Relaxed point defects in Hf3C2O (C2/m)

Each is one defect in a periodic cell, named by the atoms that it adds and removes. Nearby atoms may have rearranged, and its site needn't be the most stable one. Unless it was free, the lattice is the bulk crystal's, which may come from another functional.

One interstitial As atom (AsC24Hf36O12), relaxed in r2SCAN with the lattice free:
73
Lattice="0 9.8519 0 -1.4661 -4.9259 -8.4276 -10.9672 0 -0.0058" pbc="T T T"
C -1.513 -1.705 -8.41
C -6.885 -0.036 -8.423
C -1.736 1.563 -8.366
C -6.885 3.162 -8.423
C -1.513 4.831 -8.41
Hf -5.57 -1.714 -7.677
Hf -11.098 -0.065 -7.721
Hf -5.537 1.563 -7.675
Hf -11.098 3.19 -7.721
Hf -5.57 4.84 -7.677
Hf -11.168 -3.363 -7.605
O -3.978 -3.363 -7.124
O -3.977 -0.141 -7.103
O -3.977 3.267 -7.103
O -9.467 -1.602 -7.032
O -9.467 4.727 -7.032
O -9.249 1.563 -6.743
Hf -7.878 -3.363 -6.272
Hf -2.396 1.563 -6.254
Hf -2.44 -1.716 -6.246
Hf -7.886 -0.066 -6.247
Hf -7.886 3.191 -6.247
Hf -2.44 4.842 -6.246
C -6.455 -1.731 -5.658
C -0.987 -0.08 -5.662
C -6.418 1.563 -5.67
C -0.987 3.206 -5.662
C -6.455 4.856 -5.658
C -1.033 6.489 -5.596
Hf -10.462 -1.727 -4.888
Hf -4.957 -0.084 -4.86
Hf -10.443 1.563 -4.877
Hf -4.957 3.21 -4.86
Hf -10.462 4.852 -4.888
Hf -4.978 6.489 -4.85
C -3.474 -1.724 -4.225
C -8.952 -0.089 -4.248
C -3.463 1.563 -4.22
C -8.952 3.215 -4.248
C -3.474 4.85 -4.225
C -8.958 6.489 -4.214
Hf -7.45 -1.714 -3.573
Hf -1.973 -0.083 -3.591
Hf -7.377 1.563 -3.634
Hf -1.973 3.208 -3.591
Hf -7.45 4.839 -3.573
Hf -1.99 6.489 -3.572
C -5.898 -0.089 -2.804
C -0.501 1.563 -2.803
C -5.898 3.215 -2.804
C -0.512 4.878 -2.809
C -5.94 6.489 -2.781
C -0.512 8.1 -2.809
Hf -10.063 -0.155 -2.24
Hf -4.493 1.563 -2.172
Hf -10.063 3.281 -2.239
Hf -4.5 4.854 -2.197
Hf -4.5 8.124 -2.197
Hf -10.027 6.489 -2.142
O -8.359 4.558 -1.591
O -8.359 8.419 -1.591
O -2.971 -0.077 -1.322
As -8.453 1.563 -1.331
O -2.971 3.203 -1.322
O -3.01 6.489 -1.335
Hf -6.737 -0.166 -0.762
Hf -1.353 1.563 -0.754
Hf -6.737 3.292 -0.762
Hf -1.382 4.835 -0.753
Hf -6.821 6.489 -0.754
Hf -1.382 8.142 -0.753
O -8.87 6.489 -0.38
C -5.416 1.563 -0.002
